Relaxed structures from a DFT study of an adlayer of CHC on Si/Ti-terminated Ti5Si3(0001)

They can include metastable forms and reference structures, such as a clean host or a free molecule. Learned potentials proposed many of the starting structures, and made any amorphous part.

A slab (C20H10Si36Ti54, net moment 1.1 μB), relaxed in rev-vdW-DF2 with the first 48 atoms held:
120
Lattice="12.894 0 0 -6.447 11.1665 0 0 0 25" pbc="T T F"
Si 6.447 0.807 6
Si 2.525 1.458 6
Si 10.369 1.458 6
Ti 0 1.858 6
Ti 4.838 2.793 6
Ti 8.056 2.793 6
Si 0 4.529 6
Si 3.922 5.18 6
Si 8.972 5.18 6
Ti 6.447 5.58 6
Ti -1.609 6.515 6
Ti 1.609 6.515 6
Si 6.447 8.251 6
Si -2.525 8.902 6
Si 2.525 8.902 6
Ti 0 9.303 6
Ti -4.838 10.237 6
Ti 4.838 10.237 6
Ti 4.298 0 7.276
Ti 8.596 0 7.276
Ti -2.149 3.722 7.276
Ti 2.149 3.722 7.276
Ti -4.298 7.444 7.276
Ti 4.298 7.444 7.276
Ti 1.609 0.929 8.552
Ti 11.285 0.929 8.552
Ti 6.447 1.864 8.552
Si 3.922 2.264 8.552
Si 8.972 2.264 8.552
Si 0 2.915 8.552
Ti 4.838 4.651 8.552
Ti 8.056 4.651 8.552
Ti 0 5.586 8.552
Si -2.525 5.987 8.552
Si 2.525 5.987 8.552
Si 6.447 6.637 8.552
Ti -1.609 8.373 8.552
Ti 1.609 8.373 8.552
Ti 6.447 9.308 8.552
Si -3.922 9.709 8.552
Si 3.922 9.709 8.552
Si 0 10.36 8.552
Ti 4.298 0 9.829
Ti 8.596 0 9.829
Ti -2.149 3.722 9.829
Ti 2.149 3.722 9.829
Ti -4.298 7.444 9.829
Ti 4.298 7.444 9.829
Ti -0.015 9.159 10.908
Si 10.414 1.413 11.034
Ti 4.891 2.742 10.992
Si 3.993 5.145 10.978
Ti 6.513 5.539 11.03
Ti -1.59 6.491 11.049
Si 2.558 1.498 11.078
Ti 0.035 1.893 11.099
Si 0.043 4.497 11.121
Si 9.015 5.195 11.147
Ti 1.619 6.506 11.114
Si -2.54 8.867 11.09
Si 6.448 0.702 11.238
Ti 8.021 2.781 11.164
Si 6.422 8.189 11.175
Si 2.52 8.912 11.191
Ti -4.86 10.247 11.156
Ti 4.822 10.18 11.187
Ti 10.635 3.567 12.399
Ti -2.295 11.078 12.399
Ti 8.775 0.084 12.528
Ti 4.191 7.238 12.52
Ti -4.298 7.598 12.53
Ti 2.425 4.049 12.737
Si -0.23 10.187 13.18
Si 4.036 2.096 13.427
Ti 5.372 4.249 13.35
Si 6.399 6.561 13.404
Ti 11.543 0.867 13.513
Ti 1.57 1.007 13.479
Si 0.047 3.039 13.454
Si -2.469 5.747 13.462
Ti -0.092 5.653 13.522
Ti 8.121 4.746 13.674
Ti 1.402 8.583 13.68
Ti 6.48 9.322 13.662
Si 9.037 2.279 13.756
Si 2.185 6.32 13.801
Ti -1.738 8.246 13.782
Si 3.87 9.474 13.773
Ti 6.46 1.453 13.94
C 3.732 5.415 13.884
Si -3.929 9.818 13.853
C -1.28 4.234 14.271
C -3.693 6.661 14.342
C 1.113 10.778 14.252
C 2.697 2.629 14.422
C 4.87 6.029 14.446
C -1.964 10.198 14.399
C 11.169 2.869 14.476
C 0.08 0.056 14.601
C 6.699 3.435 14.582
C 7.834 6.812 14.636
C 1.457 3.053 14.745
C -0.2 7.481 14.745
C 2.313 10.24 14.734
C 4.757 0.371 14.779
C 7.902 2.922 15.112
C -5.176 10.631 15.074
C 0.975 6.868 15.158
C 4.816 9.075 15.351
H 10.924 2.523 15.499
H 4.892 6.454 15.457
H 4.113 0.801 15.568
H 7.502 7.26 15.587
H 1.132 3.404 15.738
H 2.74 10.595 15.683
H -4.926 10.546 16.143
H 8.138 2.858 16.185
H 1.27 6.662 16.198
C 5.481 8.739 16.329
H 6.041 8.508 17.215

A slab (C20H10Si36Ti54, net moment 1.2 μB), relaxed in rev-vdW-DF2 with the first 48 atoms held:
120
Lattice="12.894 0 0 -6.447 11.1665 0 0 0 25" pbc="T T F"
Si 6.447 0.807 6
Si 2.525 1.458 6
Si 10.369 1.458 6
Ti 0 1.858 6
Ti 4.838 2.793 6
Ti 8.056 2.793 6
Si 0 4.529 6
Si 3.922 5.18 6
Si 8.972 5.18 6
Ti 6.447 5.58 6
Ti -1.609 6.515 6
Ti 1.609 6.515 6
Si 6.447 8.251 6
Si -2.525 8.902 6
Si 2.525 8.902 6
Ti 0 9.303 6
Ti -4.838 10.237 6
Ti 4.838 10.237 6
Ti 4.298 0 7.276
Ti 8.596 0 7.276
Ti -2.149 3.722 7.276
Ti 2.149 3.722 7.276
Ti -4.298 7.444 7.276
Ti 4.298 7.444 7.276
Ti 1.609 0.929 8.552
Ti 11.285 0.929 8.552
Ti 6.447 1.864 8.552
Si 3.922 2.264 8.552
Si 8.972 2.264 8.552
Si 0 2.915 8.552
Ti 4.838 4.651 8.552
Ti 8.056 4.651 8.552
Ti 0 5.586 8.552
Si -2.525 5.987 8.552
Si 2.525 5.987 8.552
Si 6.447 6.637 8.552
Ti -1.609 8.373 8.552
Ti 1.609 8.373 8.552
Ti 6.447 9.308 8.552
Si -3.922 9.709 8.552
Si 3.922 9.709 8.552
Si 0 10.36 8.552
Ti 4.298 0 9.829
Ti 8.596 0 9.829
Ti -2.149 3.722 9.829
Ti 2.149 3.722 9.829
Ti -4.298 7.444 9.829
Ti 4.298 7.444 9.829
Si 10.432 1.464 11.029
Ti 0.066 1.857 11.036
Ti 4.855 2.771 11.032
Ti 6.453 5.509 10.988
Ti 4.883 10.222 10.962
Si 6.488 0.776 11.092
Si 2.567 1.476 11.13
Ti 8.07 2.798 11.114
Si -0.03 4.499 11.129
Si 3.917 5.136 11.083
Si 9.004 5.192 11.135
Ti -1.611 6.514 11.079
Si -2.511 8.905 11.095
Ti 1.623 6.506 11.161
Si 6.404 8.186 11.188
Si 2.575 8.922 11.154
Ti 0.027 9.337 11.174
Ti -4.868 10.225 11.156
Ti -4.324 7.527 12.379
Ti -2.216 11.109 12.421
Ti 2.139 3.863 12.514
Ti 4.208 7.257 12.502
Ti 8.86 0.174 12.684
Ti 10.701 3.608 12.693
Ti 11.846 0.494 13.279
Si 6.51 6.557 13.277
Ti 6.368 1.981 13.442
Si -0.027 2.807 13.438
Si 4.05 9.501 13.437
Si 4.007 2.144 13.482
Ti -0.098 5.737 13.489
Si -2.566 6.222 13.495
Ti 1.527 8.445 13.569
Si 0.034 10.489 13.569
Ti 1.727 1.072 13.669
Si 8.643 2.435 13.745
Ti 4.927 4.563 13.699
Ti 8.051 4.703 13.653
Ti -1.557 8.445 13.707
Si -3.84 9.744 13.69
C 10.21 1.629 13.843
Si 2.326 6.091 13.855
Ti 6.534 9.002 13.904
C 5.193 0.62 14.286
C 2.706 2.924 14.349
C -3.48 7.869 14.333
C 2.687 10.009 14.415
C 11.346 2.153 14.478
C 9.796 4.71 14.544
C 3.977 6.284 14.453
C -6.178 10.937 14.542
C -1.73 4.812 14.631
C 5.189 6.924 14.597
C 8.034 7.538 14.635
C -1.72 10.475 14.586
C 1.36 3.12 14.663
C -0.121 7.545 14.707
C 6.347 3.732 14.759
C 1.483 10.5 14.798
C -4.979 10.402 15.049
C 7.461 3.027 15.141
C 1.025 6.882 15.101
H 7.868 6.729 15.38
H 11.38 2.458 15.531
H 5.514 7.407 15.546
H 1.059 3.588 15.616
H -1.114 4.775 15.552
H -2.135 10.242 15.581
H 1.243 10.934 15.782
H 1.367 6.722 16.134
H -4.718 10.302 16.113
H 7.816 2.832 16.162

A slab (C20H10Si36Ti54, net moment 1.1 μB), relaxed in rev-vdW-DF2 with the first 48 atoms held:
120
Lattice="12.894 0 0 -6.447 11.1665 0 0 0 25" pbc="T T F"
Si 6.447 0.807 6
Si 2.525 1.458 6
Si 10.369 1.458 6
Ti 0 1.858 6
Ti 4.838 2.793 6
Ti 8.056 2.793 6
Si 0 4.529 6
Si 3.922 5.18 6
Si 8.972 5.18 6
Ti 6.447 5.58 6
Ti -1.609 6.515 6
Ti 1.609 6.515 6
Si 6.447 8.251 6
Si -2.525 8.902 6
Si 2.525 8.902 6
Ti 0 9.303 6
Ti -4.838 10.237 6
Ti 4.838 10.237 6
Ti 4.298 0 7.276
Ti 8.596 0 7.276
Ti -2.149 3.722 7.276
Ti 2.149 3.722 7.276
Ti -4.298 7.444 7.276
Ti 4.298 7.444 7.276
Ti 1.609 0.929 8.552
Ti 11.285 0.929 8.552
Ti 6.447 1.864 8.552
Si 3.922 2.264 8.552
Si 8.972 2.264 8.552
Si 0 2.915 8.552
Ti 4.838 4.651 8.552
Ti 8.056 4.651 8.552
Ti 0 5.586 8.552
Si -2.525 5.987 8.552
Si 2.525 5.987 8.552
Si 6.447 6.637 8.552
Ti -1.609 8.373 8.552
Ti 1.609 8.373 8.552
Ti 6.447 9.308 8.552
Si -3.922 9.709 8.552
Si 3.922 9.709 8.552
Si 0 10.36 8.552
Ti 4.298 0 9.829
Ti 8.596 0 9.829
Ti -2.149 3.722 9.829
Ti 2.149 3.722 9.829
Ti -4.298 7.444 9.829
Ti 4.298 7.444 9.829
Ti -0.015 9.148 10.932
Si 10.412 1.415 11.04
Ti 4.901 2.741 10.987
Si 4.001 5.143 10.977
Ti 6.515 5.536 11.024
Ti -1.581 6.507 11.043
Si 2.564 1.497 11.08
Ti 0.038 1.902 11.098
Si 0.042 4.509 11.133
Ti 1.642 6.492 11.096
Si -2.551 8.877 11.088
Ti -4.873 10.254 11.138
Si 6.45 0.693 11.246
Ti 8.024 2.782 11.164
Si 9.019 5.201 11.155
Si 6.415 8.189 11.162
Si 2.527 8.906 11.187
Ti 4.821 10.181 11.18
Ti 10.656 3.575 12.402
Ti -2.278 11.069 12.41
Ti 8.757 0.068 12.531
Ti 4.169 7.224 12.534
Ti -4.315 7.607 12.502
Ti 2.45 4.073 12.75
Si -0.215 10.15 13.211
Si 4.042 2.098 13.416
Si 0.068 3.063 13.434
Ti 5.39 4.248 13.353
Si -2.495 5.753 13.415
Si 6.408 6.573 13.395
Ti 11.55 0.887 13.512
Ti 1.574 1.016 13.479
Ti -0.125 5.719 13.555
Ti 6.473 9.338 13.641
Si 9.04 2.276 13.738
Ti 8.118 4.755 13.682
Ti 1.483 8.591 13.709
Si 3.9 9.502 13.734
Si 2.205 6.291 13.845
Ti -1.851 8.238 13.78
Si -3.949 9.821 13.834
C 3.759 5.399 13.936
Ti 6.452 1.43 13.966
C -1.252 4.242 14.274
C -3.638 6.759 14.34
C 1.107 10.805 14.301
C 2.712 2.62 14.426
C -1.979 10.184 14.406
C 11.192 2.887 14.475
C 4.901 6.021 14.469
C 0.082 0.064 14.594
C 6.716 3.427 14.58
C 7.871 6.802 14.628
C 1.478 3.076 14.727
C 2.322 10.259 14.733
C 4.74 0.356 14.788
C -0.21 7.496 14.863
C 1.015 6.915 15.014
C 7.916 2.906 15.108
C -5.18 10.628 15.065
C 4.826 9.084 15.322
H 10.954 2.516 15.492
H 4.935 6.46 15.475
H 4.084 0.792 15.563
H 7.509 7.268 15.559
H 1.145 3.444 15.71
H -0.854 7.846 15.716
H 2.792 10.604 15.663
H -4.931 10.535 16.134
H 8.149 2.826 16.181
C 5.439 8.734 16.327
H 5.959 8.477 17.23

A slab (C24H12Si36Ti54, net moment 1 μB), relaxed in rev-vdW-DF2 with the first 48 atoms held:
126
Lattice="12.894 0 0 -6.447 11.1665 0 0 0 25" pbc="T T F"
Si 6.447 0.807 6
Si 2.525 1.458 6
Si 10.369 1.458 6
Ti 0 1.858 6
Ti 4.838 2.793 6
Ti 8.056 2.793 6
Si 0 4.529 6
Si 3.922 5.18 6
Si 8.972 5.18 6
Ti 6.447 5.58 6
Ti -1.609 6.515 6
Ti 1.609 6.515 6
Si 6.447 8.251 6
Si -2.525 8.902 6
Si 2.525 8.902 6
Ti 0 9.303 6
Ti -4.838 10.237 6
Ti 4.838 10.237 6
Ti 4.298 0 7.276
Ti 8.596 0 7.276
Ti -2.149 3.722 7.276
Ti 2.149 3.722 7.276
Ti -4.298 7.444 7.276
Ti 4.298 7.444 7.276
Ti 1.609 0.929 8.552
Ti 11.285 0.929 8.552
Ti 6.447 1.864 8.552
Si 3.922 2.264 8.552
Si 8.972 2.264 8.552
Si 0 2.915 8.552
Ti 4.838 4.651 8.552
Ti 8.056 4.651 8.552
Ti 0 5.586 8.552
Si -2.525 5.987 8.552
Si 2.525 5.987 8.552
Si 6.447 6.637 8.552
Ti -1.609 8.373 8.552
Ti 1.609 8.373 8.552
Ti 6.447 9.308 8.552
Si -3.922 9.709 8.552
Si 3.922 9.709 8.552
Si 0 10.36 8.552
Ti 4.298 0 9.829
Ti 8.596 0 9.829
Ti -2.149 3.722 9.829
Ti 2.149 3.722 9.829
Ti -4.298 7.444 9.829
Ti 4.298 7.444 9.829
Ti 0.037 1.77 10.879
Ti 6.483 5.493 10.88
Ti 0.037 9.216 10.88
Si 10.369 1.426 10.979
Ti 4.873 2.697 11.029
Si 3.922 5.147 10.979
Ti -1.575 6.419 11.032
Si -2.525 8.869 10.978
Ti 4.873 10.141 11.03
Si 6.503 0.732 11.231
Si 2.561 1.503 11.25
Ti 8.014 2.826 11.243
Si 0.055 4.455 11.23
Si 9.007 5.224 11.25
Ti 1.568 6.548 11.244
Si 6.503 8.177 11.23
Ti -4.879 10.27 11.245
Si 2.56 8.948 11.25
Ti 10.606 3.517 12.469
Ti 4.161 7.24 12.463
Ti -2.285 10.961 12.463
Ti 8.909 0.268 12.801
Ti 2.459 3.988 12.801
Ti -3.986 7.712 12.799
Ti 11.718 0.725 13.1
Ti 5.267 4.448 13.1
Ti -1.177 8.172 13.099
Si -0.03 2.974 13.163
Si 6.415 6.697 13.166
Si -0.031 10.421 13.167
Si 3.95 2.118 13.474
Si -2.5 5.843 13.479
Si 3.95 9.563 13.475
Ti 6.458 1.809 13.77
Ti 0.009 5.531 13.769
Ti 6.459 9.253 13.769
Ti 1.54 1.159 13.941
Ti 7.981 4.878 13.937
Ti 1.538 8.605 13.939
C 3.414 0.393 14.392
Si 8.918 2.43 14.4
C 9.854 4.111 14.398
Si 2.471 6.155 14.395
C 3.412 7.837 14.392
Si -3.975 9.877 14.394
C 1.079 3.663 14.507
C 7.531 7.385 14.504
C 1.083 11.111 14.507
C 4.768 0.679 14.625
C 10.27 1.13 14.593
C -1.69 4.417 14.629
C 3.819 4.853 14.595
C 4.766 8.126 14.625
C -2.625 8.578 14.593
C 12.561 0.005 14.834
C 6.11 3.727 14.835
C -0.334 7.451 14.833
C 2.027 2.858 15.079
C 8.482 6.577 15.069
C 2.029 10.302 15.078
C 11.469 0.884 15.325
C 5.018 4.606 15.326
C -1.426 8.329 15.324
C 7.31 3.177 15.38
C 0.865 6.9 15.378
C -5.581 10.62 15.379
H 5.304 0.217 15.47
H -1.14 3.969 15.472
H 5.306 7.667 15.468
H 2.686 3.132 15.91
H -3.752 6.846 15.902
H 2.688 10.573 15.91
H 11.742 1.568 16.146
H -1.154 9.01 16.148
H 5.29 5.286 16.15
H 7.496 3.129 16.462
H 1.049 6.848 16.461
H -5.396 10.567 16.462

A slab (C24H12Si36Ti54, net moment 1.1 μB), relaxed in rev-vdW-DF2 with the first 48 atoms held:
126
Lattice="12.894 0 0 -6.447 11.1665 0 0 0 25" pbc="T T F"
Si 6.447 0.807 6
Si 2.525 1.458 6
Si 10.369 1.458 6
Ti 0 1.858 6
Ti 4.838 2.793 6
Ti 8.056 2.793 6
Si 0 4.529 6
Si 3.922 5.18 6
Si 8.972 5.18 6
Ti 6.447 5.58 6
Ti -1.609 6.515 6
Ti 1.609 6.515 6
Si 6.447 8.251 6
Si -2.525 8.902 6
Si 2.525 8.902 6
Ti 0 9.303 6
Ti -4.838 10.237 6
Ti 4.838 10.237 6
Ti 4.298 0 7.276
Ti 8.596 0 7.276
Ti -2.149 3.722 7.276
Ti 2.149 3.722 7.276
Ti -4.298 7.444 7.276
Ti 4.298 7.444 7.276
Ti 1.609 0.929 8.552
Ti 11.285 0.929 8.552
Ti 6.447 1.864 8.552
Si 3.922 2.264 8.552
Si 8.972 2.264 8.552
Si 0 2.915 8.552
Ti 4.838 4.651 8.552
Ti 8.056 4.651 8.552
Ti 0 5.586 8.552
Si -2.525 5.987 8.552
Si 2.525 5.987 8.552
Si 6.447 6.637 8.552
Ti -1.609 8.373 8.552
Ti 1.609 8.373 8.552
Ti 6.447 9.308 8.552
Si -3.922 9.709 8.552
Si 3.922 9.709 8.552
Si 0 10.36 8.552
Ti 4.298 0 9.829
Ti 8.596 0 9.829
Ti -2.149 3.722 9.829
Ti 2.149 3.722 9.829
Ti -4.298 7.444 9.829
Ti 4.298 7.444 9.829
Ti 0.05 1.799 10.921
Ti 6.512 5.523 10.89
Ti 0.054 9.235 10.896
Si 10.38 1.453 10.975
Ti 4.859 2.701 11.031
Si 3.942 5.162 11.008
Ti -1.572 6.42 11.031
Si -2.522 8.867 10.975
Ti 4.867 10.178 11.005
Si 6.457 0.726 11.194
Si 2.573 1.479 11.204
Si 0.044 4.452 11.237
Si 9.028 5.182 11.221
Ti 1.571 6.535 11.181
Si 2.568 8.906 11.25
Ti -4.879 10.271 11.244
Ti 8.01 2.793 11.28
Si 6.472 8.188 11.266
Ti 8.708 0.182 12.496
Ti -2.271 10.948 12.458
Ti 10.66 3.477 12.594
Ti 4.119 7.261 12.569
Ti 2.477 3.95 12.774
Ti -4.046 7.712 12.775
Ti 11.646 0.727 13.15
Ti 5.297 4.421 13.117
Ti -1.224 8.193 13.119
Si 0.063 2.981 13.19
Si 6.421 6.665 13.184
Si -0.033 10.385 13.214
Si -2.522 5.887 13.417
Si 3.869 9.693 13.419
Si 3.948 2.097 13.482
Ti 1.552 0.996 13.726
Ti 6.473 1.745 13.761
Ti 7.995 4.697 13.82
Ti 0.027 5.49 13.816
Ti 1.506 8.414 13.807
Ti 6.384 9.162 13.89
Si 8.902 2.351 14.334
C 7.693 0.042 14.374
C 3.41 0.37 14.39
Si -4.015 9.847 14.439
C 1.138 3.865 14.518
C 9.822 4.27 14.453
C 7.507 7.578 14.524
C 4.76 0.668 14.635
C 3.837 4.656 14.632
Si 2.48 5.98 14.568
C 3.344 7.589 14.623
C 4.513 8.328 14.608
C -2.676 8.559 14.633
C 10.553 1.625 14.672
C -1.756 4.598 14.698
C 2.256 10.252 14.669
C 12.705 0.254 14.836
C 6.151 3.655 14.841
C -0.36 7.469 14.827
C 1.942 2.795 14.903
C 8.31 6.533 14.938
C 11.421 0.781 15.388
C 7.339 3.09 15.365
C 5.039 4.48 15.352
C 0.82 6.916 15.382
H 5.349 8.22 15.367
C -1.49 8.306 15.352
C -5.607 10.604 15.394
H 5.304 0.234 15.491
H -1.181 4.313 15.598
H 2.899 10.407 15.551
H 2.598 2.856 15.787
H 9.001 6.648 15.789
H 5.273 5.166 16.183
H -1.234 8.941 16.216
H 11.043 0.251 16.279
H 7.543 3.009 16.442
H 1.03 6.928 16.461
H -5.436 10.58 16.481

A slab (C24H12Si36Ti54, net moment 1.1 μB), relaxed in rev-vdW-DF2 with the first 48 atoms held:
126
Lattice="12.894 0 0 -6.447 11.1665 0 0 0 25" pbc="T T F"
Si 6.447 0.807 6
Si 2.525 1.458 6
Si 10.369 1.458 6
Ti 0 1.858 6
Ti 4.838 2.793 6
Ti 8.056 2.793 6
Si 0 4.529 6
Si 3.922 5.18 6
Si 8.972 5.18 6
Ti 6.447 5.58 6
Ti -1.609 6.515 6
Ti 1.609 6.515 6
Si 6.447 8.251 6
Si -2.525 8.902 6
Si 2.525 8.902 6
Ti 0 9.303 6
Ti -4.838 10.237 6
Ti 4.838 10.237 6
Ti 4.298 0 7.276
Ti 8.596 0 7.276
Ti -2.149 3.722 7.276
Ti 2.149 3.722 7.276
Ti -4.298 7.444 7.276
Ti 4.298 7.444 7.276
Ti 1.609 0.929 8.552
Ti 11.285 0.929 8.552
Ti 6.447 1.864 8.552
Si 3.922 2.264 8.552
Si 8.972 2.264 8.552
Si 0 2.915 8.552
Ti 4.838 4.651 8.552
Ti 8.056 4.651 8.552
Ti 0 5.586 8.552
Si -2.525 5.987 8.552
Si 2.525 5.987 8.552
Si 6.447 6.637 8.552
Ti -1.609 8.373 8.552
Ti 1.609 8.373 8.552
Ti 6.447 9.308 8.552
Si -3.922 9.709 8.552
Si 3.922 9.709 8.552
Si 0 10.36 8.552
Ti 4.298 0 9.829
Ti 8.596 0 9.829
Ti -2.149 3.722 9.829
Ti 2.149 3.722 9.829
Ti -4.298 7.444 9.829
Ti 4.298 7.444 9.829
Ti 4.92 2.766 10.889
Ti -1.524 6.501 10.896
Ti 4.913 10.225 10.922
Si 10.379 1.452 10.974
Ti 0.066 1.862 11.005
Si 3.948 5.172 11.008
Ti 6.537 5.608 11.032
Si -2.493 8.917 10.975
Ti 0.101 9.319 11.031
Si 6.473 0.757 11.221
Si 0.018 4.489 11.249
Si 9.046 5.212 11.193
Ti 1.573 6.539 11.181
Si 6.453 8.199 11.203
Si 2.613 8.902 11.237
Ti -4.888 10.257 11.244
Si 2.592 1.468 11.266
Ti 8.033 2.832 11.281
Ti 10.643 3.535 12.497
Ti -4.17 7.66 12.456
Ti 8.766 0.197 12.593
Ti 2.218 3.968 12.569
Ti 4.265 7.048 12.773
Ti -2.255 10.814 12.776
Ti 11.64 0.718 13.15
Ti 5.266 4.369 13.118
Ti -1.259 8.13 13.119
Si 3.886 2.273 13.184
Si -2.565 6.003 13.215
Si 3.897 9.622 13.19
Si -0.013 2.969 13.418
Si 0.089 10.407 13.418
Si 6.605 6.7 13.485
Ti 6.36 9.324 13.725
Ti 6.376 1.894 13.821
Ti 8.171 4.688 13.759
Ti -0.088 5.656 13.805
Ti 1.705 8.399 13.816
Ti 1.705 1.057 13.891
Si 8.862 2.282 14.334
C 10.254 4.482 14.375
C 7.832 8.027 14.388
Si -4.089 9.718 14.439
C 7.661 0.525 14.451
C 3.638 0.877 14.525
C 3.669 8.249 14.518
C 1.49 3.095 14.609
C 1.546 4.476 14.621
C 4.333 5.519 14.632
Si 2.508 6.029 14.566
C 8.255 6.71 14.631
C -2.303 9.204 14.632
C 10.317 1.216 14.672
C -1.306 4.09 14.669
C 1.59 10.389 14.698
C 12.58 0.036 14.836
C 6.358 4.014 14.841
C -0.201 7.742 14.827
C 4.945 0.703 14.94
C 4.996 8.088 14.904
C 11.482 0.886 15.388
H 2 2.426 15.369
C 7.439 3.267 15.365
C 5.088 4.567 15.353
C 0.868 6.997 15.382
C -1.49 8.303 15.351
C -5.54 10.72 15.394
H 8.903 6.46 15.489
H -1.117 3.454 15.551
H 2.125 10.037 15.599
H 5.19 0.046 15.79
H 5.271 7.491 15.788
H 4.612 4.022 16.185
H -1.912 7.765 16.215
H 11.751 1.476 16.28
H 7.614 3.134 16.442
H 0.962 6.809 16.462
H -5.434 10.585 16.481

A slab (C24H12Si36Ti54, net moment 1.1 μB), relaxed in rev-vdW-DF2 with the first 48 atoms held:
126
Lattice="12.894 0 0 -6.447 11.1665 0 0 0 25" pbc="T T F"
Si 6.447 0.807 6
Si 2.525 1.458 6
Si 10.369 1.458 6
Ti 0 1.858 6
Ti 4.838 2.793 6
Ti 8.056 2.793 6
Si 0 4.529 6
Si 3.922 5.18 6
Si 8.972 5.18 6
Ti 6.447 5.58 6
Ti -1.609 6.515 6
Ti 1.609 6.515 6
Si 6.447 8.251 6
Si -2.525 8.902 6
Si 2.525 8.902 6
Ti 0 9.303 6
Ti -4.838 10.237 6
Ti 4.838 10.237 6
Ti 4.298 0 7.276
Ti 8.596 0 7.276
Ti -2.149 3.722 7.276
Ti 2.149 3.722 7.276
Ti -4.298 7.444 7.276
Ti 4.298 7.444 7.276
Ti 1.609 0.929 8.552
Ti 11.285 0.929 8.552
Ti 6.447 1.864 8.552
Si 3.922 2.264 8.552
Si 8.972 2.264 8.552
Si 0 2.915 8.552
Ti 4.838 4.651 8.552
Ti 8.056 4.651 8.552
Ti 0 5.586 8.552
Si -2.525 5.987 8.552
Si 2.525 5.987 8.552
Si 6.447 6.637 8.552
Ti -1.609 8.373 8.552
Ti 1.609 8.373 8.552
Ti 6.447 9.308 8.552
Si -3.922 9.709 8.552
Si 3.922 9.709 8.552
Si 0 10.36 8.552
Ti 4.298 0 9.829
Ti 8.596 0 9.829
Ti -2.149 3.722 9.829
Ti 2.149 3.722 9.829
Ti -4.298 7.444 9.829
Ti 4.298 7.444 9.829
Ti 4.905 2.83 10.945
Ti 4.94 10.245 10.947
Ti 0.089 1.844 10.993
Ti 8.05 2.791 10.978
Ti -1.61 6.432 10.965
Si -2.507 8.885 10.977
Ti 0.086 9.35 10.996
Si 10.428 1.439 11.066
Si 8.992 5.143 11.15
Si 3.909 5.188 11.079
Ti 6.47 5.581 11.101
Si 2.61 1.477 11.222
Si -0.03 4.468 11.226
Si 6.435 8.211 11.196
Si 2.604 8.972 11.23
Si 6.469 0.801 11.251
Ti 1.53 6.582 11.277
Ti -4.81 10.225 11.309
Ti -4.284 7.49 12.416
Ti 10.561 3.503 12.54
Ti 2.152 3.897 12.505
Ti 8.719 0.337 12.599
Ti 4.205 7.315 12.55
Ti -2.178 10.91 12.598
Ti -1.128 8.102 13.02
Si 3.861 2.342 13.213
Si 3.92 9.764 13.241
Si -0.038 2.872 13.341
Si -2.565 5.983 13.369
Ti 11.691 0.678 13.503
Si 0.041 10.437 13.479
Ti 8.002 4.546 13.567
Si 6.34 6.554 13.612
Ti 6.332 2 13.749
Ti 1.777 0.944 13.818
Ti 4.741 4.612 13.807
Ti 1.694 8.534 13.806
Ti -0.13 5.471 13.859
Ti 6.476 9.097 13.887
Si -3.921 9.61 14.032
Si 2.307 6.09 14.177
C 7.862 7.63 14.331
C 3.898 0.891 14.389
C 1.143 3.995 14.424
C 3.68 8.257 14.421
C 9.704 3.753 14.514
C 8.777 6.532 14.48
C -2.242 9.108 14.458
C 8.057 0.953 14.599
C 6.432 3.751 14.646
C -2.022 4.558 14.552
C 1.497 10.706 14.639
C 1.984 2.924 14.699
C 5.186 0.476 14.76
Si 9.612 1.936 14.776
C -0.167 7.749 14.778
C 4.965 7.842 14.801
C 6.492 5.135 14.968
C -6.246 11.126 14.969
C -1.473 8.229 15.238
C 0.882 6.965 15.285
C -5.089 10.407 15.298
C 11.154 1.297 15.4
H -1.248 4.481 15.371
H 2.054 10.057 15.361
H 2.706 2.966 15.526
H -3.627 6.416 15.46
C 3.305 5.441 15.565
H -1.109 11.013 15.649
H 5.081 7.183 15.671
C 11.932 0.242 15.781
H 6.61 5.541 15.984
C 4.159 4.751 16.141
H -1.951 7.659 16.054
H -4.828 10.169 16.34
H 1.107 6.833 16.353
H 5.166 10.656 16.525
H 4.754 4.238 16.874
